Relaxed crystal structures

Ca2MgN2 (P21/c), relaxed in r2SCAN:
{"group": "P2_1/c", "cell": {"a": 6.273, "b": 8.143, "c": 6.187, "beta": 97.3}, "sites": [["Ca", "4e", 0.0682, 0.1326, 0.1973], ["Ca", "4e", 0.3343, 0.6326, 0.9464], ["Mg", "4e", 0.3732, 0.1132, 0.8865], ["N", "4e", 0.2715, 0.5938, 0.558], ["N", "4e", 0.2793, 0.1577, 0.5504]]}
